Relaxed structures from a DFT study of these cases:
- Cu in place of one Mo atom in the top plane of the stepped Mo(321) surface
- Cu in place of one Mo atom 0.7 Å below the stepped Mo(321) surface
- Cu in place of one Mo atom 2.3 Å below the stepped Mo(321) surface
- Cu in place of one Mo atom 4.0 Å below the stepped Mo(321) surface

They can include metastable forms, forms that only their symmetry keeps from distorting, and reference structures, such as a clean host or a free molecule. Many lattices were held, and may come from another functional. Learned potentials proposed many of the starting structures, and made any amorphous part.

A slab (1 Cu and 38 Mo atoms), relaxed in rev-vdW-DF2 with the first 12 atoms held:
39
Lattice="8.1806 0 0 -3.6358 6.802 0 0 0 23.6" pbc="T T F"
Mo 0.909 1.943 5.5
Mo 3.636 1.943 5.5
Mo 6.363 1.943 5.5
Mo 0 4.373 6.341
Mo 2.727 4.373 6.341
Mo 5.454 4.373 6.341
Mo 0 0 7.183
Mo 2.727 0 7.183
Mo 5.454 0 7.183
Mo -0.909 2.429 8.025
Mo 1.818 2.429 8.025
Mo 4.545 2.429 8.025
Mo -1.849 4.843 8.814
Mo 0.874 4.847 8.808
Mo 3.607 4.838 8.807
Mo 0.881 0.466 9.676
Mo 3.609 0.468 9.686
Mo 6.331 0.467 9.686
Mo -0.008 2.906 10.517
Mo 2.711 2.912 10.531
Mo 5.445 2.905 10.525
Mo -0.905 5.34 11.388
Mo 1.826 5.34 11.377
Mo 4.55 5.349 11.372
Mo 7.292 0.949 12.239
Mo 1.826 0.966 12.226
Mo 4.55 0.954 12.218
Mo 3.628 3.394 13.04
Mo 6.343 3.371 12.994
Mo 0.874 3.399 13.081
Mo -2.747 5.766 13.914
Mo 2.697 5.815 13.926
Mo -0.005 5.861 13.904
Mo -0.035 1.397 14.609
Mo 2.667 1.444 14.627
Mo 5.414 1.486 14.618
Cu -0.991 3.834 15.355
Mo 1.854 3.818 15.375
Mo 4.436 3.858 15.381

A slab (1 Cu and 38 Mo atoms), relaxed in rev-vdW-DF2 with the first 12 atoms held:
39
Lattice="8.1806 0 0 -3.6358 6.802 0 0 0 23.6" pbc="T T F"
Mo 0.909 1.943 5.5
Mo 3.636 1.943 5.5
Mo 6.363 1.943 5.5
Mo 0 4.373 6.341
Mo 2.727 4.373 6.341
Mo 5.454 4.373 6.341
Mo 0 0 7.183
Mo 2.727 0 7.183
Mo 5.454 0 7.183
Mo -0.909 2.429 8.025
Mo 1.818 2.429 8.025
Mo 4.545 2.429 8.025
Mo -1.849 4.847 8.804
Mo 0.878 4.848 8.813
Mo 3.6 4.851 8.812
Mo 0.889 0.465 9.674
Mo 3.608 0.468 9.694
Mo 6.339 0.471 9.678
Mo -0.016 2.909 10.518
Mo 2.714 2.913 10.515
Mo 5.438 2.917 10.52
Mo -0.9 5.341 11.383
Mo 1.826 5.34 11.383
Mo 4.562 5.336 11.376
Mo 7.275 0.942 12.173
Mo 1.805 0.98 12.249
Mo 4.554 0.974 12.228
Mo 0.929 3.406 13.044
Mo 3.646 3.41 13.041
Mo -1.782 3.354 13.058
Mo -2.733 5.797 13.91
Mo -0.051 5.84 13.946
Mo 2.698 5.858 13.912
Cu -0.086 1.43 14.614
Mo 2.691 1.422 14.639
Mo 5.344 1.465 14.628
Mo 1.778 3.806 15.339
Mo -0.976 3.912 15.361
Mo 4.504 3.869 15.361

A slab (1 Cu and 38 Mo atoms), relaxed in rev-vdW-DF2 with the first 12 atoms held:
39
Lattice="8.1806 0 0 -3.6358 6.802 0 0 0 23.6" pbc="T T F"
Mo 0.909 1.943 5.5
Mo 3.636 1.943 5.5
Mo 6.363 1.943 5.5
Mo 0 4.373 6.341
Mo 2.727 4.373 6.341
Mo 5.454 4.373 6.341
Mo 0 0 7.183
Mo 2.727 0 7.183
Mo 5.454 0 7.183
Mo -0.909 2.429 8.025
Mo 1.818 2.429 8.025
Mo 4.545 2.429 8.025
Mo -1.851 4.846 8.812
Mo 0.878 4.847 8.801
Mo 3.603 4.848 8.807
Mo 0.879 0.47 9.674
Mo 3.609 0.465 9.671
Mo 6.34 0.459 9.685
Mo -0.022 2.92 10.542
Mo 2.714 2.906 10.508
Mo 5.436 2.906 10.499
Mo -0.896 5.368 11.349
Mo 1.826 5.343 11.372
Mo 4.569 5.318 11.391
Mo 1.834 0.953 12.217
Mo 4.571 0.997 12.224
Mo 7.282 0.961 12.207
Cu -1.797 3.396 12.983
Mo 0.932 3.401 13.022
Mo 3.637 3.392 13.04
Mo -2.749 5.807 13.902
Mo -0.04 5.769 13.904
Mo 2.701 5.832 13.923
Mo 2.655 1.405 14.62
Mo 5.35 1.427 14.628
Mo -0.142 1.558 14.569
Mo 4.565 3.835 15.292
Mo 1.772 3.837 15.382
Mo -0.83 3.902 15.451

A slab (1 Cu and 38 Mo atoms), relaxed in rev-vdW-DF2 with the first 12 atoms held:
39
Lattice="8.1806 0 0 -3.6358 6.802 0 0 0 23.6" pbc="T T F"
Mo 0.909 1.943 5.5
Mo 3.636 1.943 5.5
Mo 6.363 1.943 5.5
Mo 0 4.373 6.341
Mo 2.727 4.373 6.341
Mo 5.454 4.373 6.341
Mo 0 0 7.183
Mo 2.727 0 7.183
Mo 5.454 0 7.183
Mo -0.909 2.429 8.025
Mo 1.818 2.429 8.025
Mo 4.545 2.429 8.025
Mo 0.872 4.842 8.805
Mo 3.597 4.839 8.805
Mo -1.869 4.855 8.838
Mo 6.356 0.438 9.697
Mo 0.893 0.489 9.668
Mo 3.606 0.47 9.666
Mo -0.022 2.903 10.506
Mo 2.728 2.938 10.527
Mo 5.435 2.899 10.501
Mo -0.888 5.339 11.365
Mo 1.798 5.344 11.359
Cu 4.564 5.343 11.359
Mo 1.794 0.925 12.194
Mo 4.544 0.958 12.212
Mo 7.264 0.974 12.215
Mo 0.898 3.393 13.037
Mo 3.62 3.378 13.025
Mo 6.337 3.421 13.005
Mo 2.706 5.809 13.847
Mo -2.734 5.849 13.912
Mo -0.042 5.818 13.922
Mo -0.077 1.447 14.604
Mo 2.646 1.438 14.623
Mo 5.36 1.434 14.617
Mo -0.994 3.849 15.348
Mo 4.508 3.848 15.335
Mo 1.789 3.851 15.341
